Relaxed surfaces of Fe3B (Pnma)

Miller indices refer to the conventional cell with roughly a = 5.4 Å, b = 6.7 Å, c = 4.4 Å. A slab's termination, or an adsorbate's site, needn't be the most stable one. Unless it was free, the lattice is the bulk crystal's, which may come from another functional.

A (110) slab with Fe18 beyond the crystal's formula (B6Fe36, net moment 94.3 μB), relaxed in r2SCAN:
42
Lattice="4.3216 0 0 0 8.6645 0 0 0 25.8563" pbc="T T F"
Fe 2.569 7.94 7.465
Fe 0.561 0.792 7.561
Fe 2.661 5.252 7.739
Fe 0.576 3.441 7.853
Fe 0.518 6.789 8.152
Fe 2.646 1.866 8.321
Fe 3.704 8.651 9.376
Fe 2.747 3.796 9.677
Fe 0.547 4.911 9.756
Fe 2.563 6.435 9.764
Fe 0.609 2.285 9.882
Fe 1.547 8.636 10.229
B 0.309 6.903 10.274
Fe 2.792 1.794 11.229
B 3.984 3.525 11.379
Fe 3.694 5.528 11.808
Fe 3.848 8.179 11.817
Fe 1.687 4.006 11.967
Fe 1.517 6.63 11.971
B 1.809 8.658 12.321
Fe 0.613 1.726 12.388
Fe 3.709 3.53 13.469
B 2.513 5.262 13.535
Fe 2.635 1.25 13.89
Fe 2.805 7.29 13.886
Fe 0.474 5.741 14.039
Fe 0.627 8.393 14.048
B 0.337 1.731 14.477
Fe 1.53 3.462 14.627
Fe 2.775 5.285 15.627
B 4.013 7.017 15.582
Fe 3.712 2.971 15.974
Fe 3.775 0.345 16.101
Fe 1.758 7.486 16.092
Fe 1.575 1.461 16.18
Fe 0.617 5.269 16.48
Fe 1.676 3.39 17.535
Fe 3.803 7.132 17.704
Fe 3.745 1.815 18.003
Fe 1.661 0.004 18.118
Fe 3.761 4.465 18.295
Fe 1.753 5.981 18.392
